Relaxed structures: Fm-3m Pt(111) on P212121 GeF2(101)

13 cells of Pt(111) on 2 of GeF2(101), with [13-4] along [010]; the film is strained by +4.7% and +1.5% in the plane and −3.6% along its normal. The learned potential PET-MAD placed the film on the substrate, for up to three pairs of terminations. DFT then relaxed up to 6 Å on each side of the interface, with the rest of the substrate held and the rest of the film rigid, and the same atoms of each slab alone.

The interface (F80Ge40Pt78), relaxed in r2SCAN+rVV10:
198
Lattice="-10.1806 0 0 -5.0903 -9.093 0 0 0 44.8" pbc="T T F"
Ge -10.174 -5.57 6.637
Ge -5.084 -5.57 6.637
F -10.648 -8.388 6.894
F -5.558 -8.388 6.894
F -9.705 -3.865 7.046
F -4.615 -3.865 7.046
Ge -7.561 -2.557 7.518
Ge -2.471 -2.557 7.518
F -8.797 -1.131 7.543
F -3.707 -1.131 7.543
F -8.774 -6.222 7.737
F -3.684 -6.222 7.737
F -11.32 -5.584 8.232
F -6.229 -5.584 8.232
F -6.245 -1.355 8.448
F -1.154 -1.355 8.448
Ge -10.099 -8.947 8.487
Ge -5.008 -8.947 8.487
F -12.316 -7.845 9.194
F -7.226 -7.845 9.194
F -8.053 -3.076 9.196
F -2.963 -3.076 9.196
Ge -12.696 -6.121 9.515
Ge -7.606 -6.121 9.515
Ge -10.176 -3.329 10.627
Ge -5.086 -3.329 10.627
F -10.652 -6.283 10.863
F -5.562 -6.283 10.863
F -9.749 -1.622 11.102
F -4.658 -1.622 11.102
Ge -7.654 -0.465 11.581
Ge -2.564 -0.465 11.581
F -13.905 -8.076 11.661
F -8.814 -8.076 11.661
F -8.985 -4.003 11.944
F -3.895 -4.003 11.944
F -11.53 -3.215 12.22
F -6.44 -3.215 12.22
F -11.376 -8.247 12.489
F -6.286 -8.247 12.489
Ge -10.22 -6.744 12.588
Ge -5.13 -6.744 12.588
F -12.254 -5.655 13.014
F -7.164 -5.655 13.014
F -8.107 -0.936 13.324
F -3.017 -0.936 13.324
Ge -7.596 -3.927 13.547
Ge -2.506 -3.927 13.547
Ge -10.141 -1.152 14.474
Ge -5.051 -1.152 14.474
F -10.652 -4.143 14.697
F -5.562 -4.143 14.697
F -14.799 -8.517 15.008
F -9.709 -8.517 15.008
Ge -12.765 -7.428 15.433
Ge -7.675 -7.428 15.433
F -8.831 -5.925 15.532
F -3.74 -5.925 15.532
F -8.985 -1.864 15.801
F -3.895 -1.864 15.801
F -6.44 -1.076 16.077
F -1.35 -1.076 16.077
F -11.376 -6.108 16.346
F -6.286 -6.108 16.346
Ge -10.22 -4.605 16.445
Ge -5.13 -4.605 16.445
F -7.164 -3.516 16.87
F -2.073 -3.516 16.87
F -13.198 -7.89 17.181
F -8.107 -7.89 17.181
Ge -7.596 -1.788 17.404
Ge -2.506 -1.788 17.404
Ge -10.141 -8.106 18.331
Ge -5.051 -8.106 18.331
F -10.653 -2.004 18.553
F -5.562 -2.004 18.553
F -9.709 -6.378 18.864
F -4.619 -6.378 18.864
Ge -12.765 -5.289 19.29
Ge -7.675 -5.289 19.29
F -8.831 -3.786 19.388
F -3.74 -3.786 19.388
F -14.076 -8.818 19.657
F -8.985 -8.818 19.657
F -11.52 -8.022 19.912
F -6.413 -8.031 19.984
F -11.367 -3.953 20.153
F -6.272 -3.952 20.197
Ge -10.189 -2.524 20.285
Ge -5.094 -2.52 20.285
F -2.112 -1.32 20.746
F -7.159 -1.27 20.811
F -8.05 -5.766 20.99
F -13.114 -5.737 21.011
Ge -12.775 -8.654 21.198
Ge -7.678 -8.71 21.212
Ge -10.317 -6.178 22.514
F -10.226 -4.394 22.687
Ge -5.112 -6.141 22.781
F -5.213 -4.318 22.943
Ge -2.765 -3.247 23.228
Ge -7.647 -3.109 23.297
F -1.379 -1.754 23.488
F -5.106 -8.724 23.614
F -8.775 -6.301 23.692
F -10.139 -8.81 23.92
F -12.745 -8.396 24.029
F -3.951 -1.959 24
F -11.398 -6.218 24.123
F -3.758 -6.104 24.146
F -9.11 -1.902 24.129
F -6.478 -1.813 24.096
F -7.586 -8.491 24.268
F -6.381 -6.194 24.265
F -7.743 -4.04 24.818
Ge -10.522 -0.916 24.752
F -2.321 -3.758 24.883
Ge -7.839 -7.017 25.2
Ge -5.107 -0.913 25.214
Ge -12.633 -7.19 25.281
Pt -11.315 -8.629 27.006
Pt -0.689 -0.961 27.037
Pt -14.051 -7.932 27.119
Pt -9.276 -6.505 27.059
Pt -5.388 -2.401 27.123
Pt -3.495 -0.304 27.071
Pt -6.536 -7.214 27.208
Pt -12.031 -5.83 27.183
Pt -4.63 -5.122 27.237
Pt -7.335 -4.362 27.225
Pt -10.083 -3.775 27.244
Pt -2.631 -3.067 27.209
Pt -8.148 -1.654 27.228
Pt -6.986 -8.898 29.323
Pt -9.689 -8.172 29.332
Pt -12.432 -7.509 29.383
Pt -4.989 -6.764 29.398
Pt -7.721 -6.048 29.407
Pt -10.424 -5.428 29.358
Pt -2.971 -4.678 29.41
Pt -5.746 -3.92 29.402
Pt -8.495 -3.231 29.437
Pt -11.22 -2.518 29.381
Pt -3.78 -1.876 29.385
Pt -6.534 -1.123 29.375
Pt -9.327 -0.432 29.362
Pt -5.36 -8.37 31.528
Pt -8.088 -7.68 31.54
Pt -10.824 -6.981 31.533
Pt -11.593 -4.179 31.547
Pt -4.946 -0.688 31.528
Pt -12.801 -9.084 31.566
Pt -13.565 -6.273 31.556
Pt -6.132 -5.57 31.57
Pt -8.875 -4.874 31.554
Pt -4.163 -3.487 31.554
Pt -6.9 -2.778 31.554
Pt -9.661 -2.068 31.555
Pt -2.201 -1.379 31.552
Pt -11.203 -8.592 33.703
Pt -13.944 -7.893 33.703
Pt -6.504 -7.193 33.703
Pt -9.245 -6.494 33.703
Pt -11.986 -5.795 33.703
Pt -4.546 -5.095 33.703
Pt -7.287 -4.396 33.703
Pt -10.028 -3.696 33.703
Pt -2.589 -2.997 33.703
Pt -5.33 -2.297 33.703
Pt -8.07 -1.598 33.703
Pt -0.631 -0.898 33.703
Pt -3.372 -0.199 33.703
Pt -6.884 -8.81 35.867
Pt -9.625 -8.111 35.867
Pt -12.366 -7.412 35.867
Pt -4.926 -6.712 35.867
Pt -7.667 -6.013 35.867
Pt -10.408 -5.313 35.867
Pt -2.969 -4.614 35.867
Pt -5.709 -3.914 35.867
Pt -8.45 -3.215 35.867
Pt -11.191 -2.515 35.867
Pt -3.752 -1.816 35.867
Pt -6.492 -1.116 35.867
Pt -9.233 -0.417 35.867
Pt -12.747 -9.028 38.069
Pt -5.307 -8.329 38.069
Pt -8.048 -7.629 38.069
Pt -10.789 -6.93 38.069
Pt -13.53 -6.23 38.069
Pt -6.091 -5.531 38.069
Pt -8.831 -4.831 38.069
Pt -11.572 -4.132 38.069
Pt -4.133 -3.432 38.069
Pt -6.874 -2.733 38.069
Pt -9.615 -2.034 38.069
Pt -2.175 -1.334 38.069
Pt -4.916 -0.634 38.069

The strained slab of Fm-3m Pt(111) alone (Pt78), relaxed in r2SCAN+rVV10:
78
Lattice="-10.1806 0 0 -5.0903 -9.093 0 0 0 24" pbc="T T F"
Pt -11.288 -8.639 6.577
Pt -14.029 -7.941 6.577
Pt -6.59 -7.244 6.577
Pt -9.332 -6.541 6.577
Pt -12.072 -5.842 6.576
Pt -4.633 -5.145 6.577
Pt -7.373 -4.443 6.577
Pt -10.114 -3.745 6.576
Pt -2.674 -3.047 6.577
Pt -5.415 -2.346 6.577
Pt -8.156 -1.645 6.577
Pt -0.717 -0.949 6.577
Pt -3.457 -0.248 6.577
Pt -6.951 -8.849 8.781
Pt -9.691 -8.149 8.78
Pt -12.432 -7.449 8.781
Pt -4.993 -6.75 8.781
Pt -7.734 -6.051 8.78
Pt -10.475 -5.351 8.781
Pt -3.036 -4.652 8.781
Pt -5.777 -3.952 8.781
Pt -8.517 -3.252 8.781
Pt -11.258 -2.554 8.781
Pt -3.818 -1.855 8.781
Pt -6.559 -1.153 8.78
Pt -9.3 -0.454 8.781
Pt -12.798 -9.069 10.931
Pt -5.358 -8.37 10.932
Pt -8.099 -7.67 10.931
Pt -10.84 -6.971 10.931
Pt -13.581 -6.271 10.932
Pt -6.141 -5.572 10.931
Pt -8.882 -4.872 10.931
Pt -11.623 -4.173 10.931
Pt -4.184 -3.474 10.931
Pt -6.924 -2.774 10.931
Pt -9.665 -2.074 10.931
Pt -2.226 -1.375 10.931
Pt -4.966 -0.676 10.931
Pt -11.216 -8.589 13.084
Pt -13.956 -7.89 13.084
Pt -6.517 -7.19 13.084
Pt -9.258 -6.491 13.084
Pt -11.999 -5.792 13.084
Pt -4.559 -5.092 13.084
Pt -7.3 -4.393 13.084
Pt -10.041 -3.693 13.084
Pt -2.601 -2.994 13.084
Pt -5.342 -2.294 13.084
Pt -8.083 -1.595 13.084
Pt -0.643 -0.895 13.084
Pt -3.384 -0.196 13.084
Pt -6.897 -8.807 15.247
Pt -9.638 -8.108 15.247
Pt -12.379 -7.409 15.247
Pt -4.939 -6.709 15.247
Pt -7.68 -6.01 15.247
Pt -10.421 -5.31 15.247
Pt -2.981 -4.611 15.247
Pt -5.722 -3.911 15.247
Pt -8.463 -3.212 15.247
Pt -11.204 -2.512 15.247
Pt -3.764 -1.813 15.247
Pt -6.505 -1.113 15.247
Pt -9.246 -0.414 15.247
Pt -12.76 -9.025 17.45
Pt -5.32 -8.326 17.45
Pt -8.061 -7.626 17.45
Pt -10.802 -6.927 17.45
Pt -13.543 -6.227 17.45
Pt -6.103 -5.528 17.45
Pt -8.844 -4.828 17.45
Pt -11.585 -4.129 17.45
Pt -4.145 -3.429 17.45
Pt -6.886 -2.73 17.45
Pt -9.627 -2.03 17.45
Pt -2.188 -1.331 17.45
Pt -4.928 -0.631 17.45
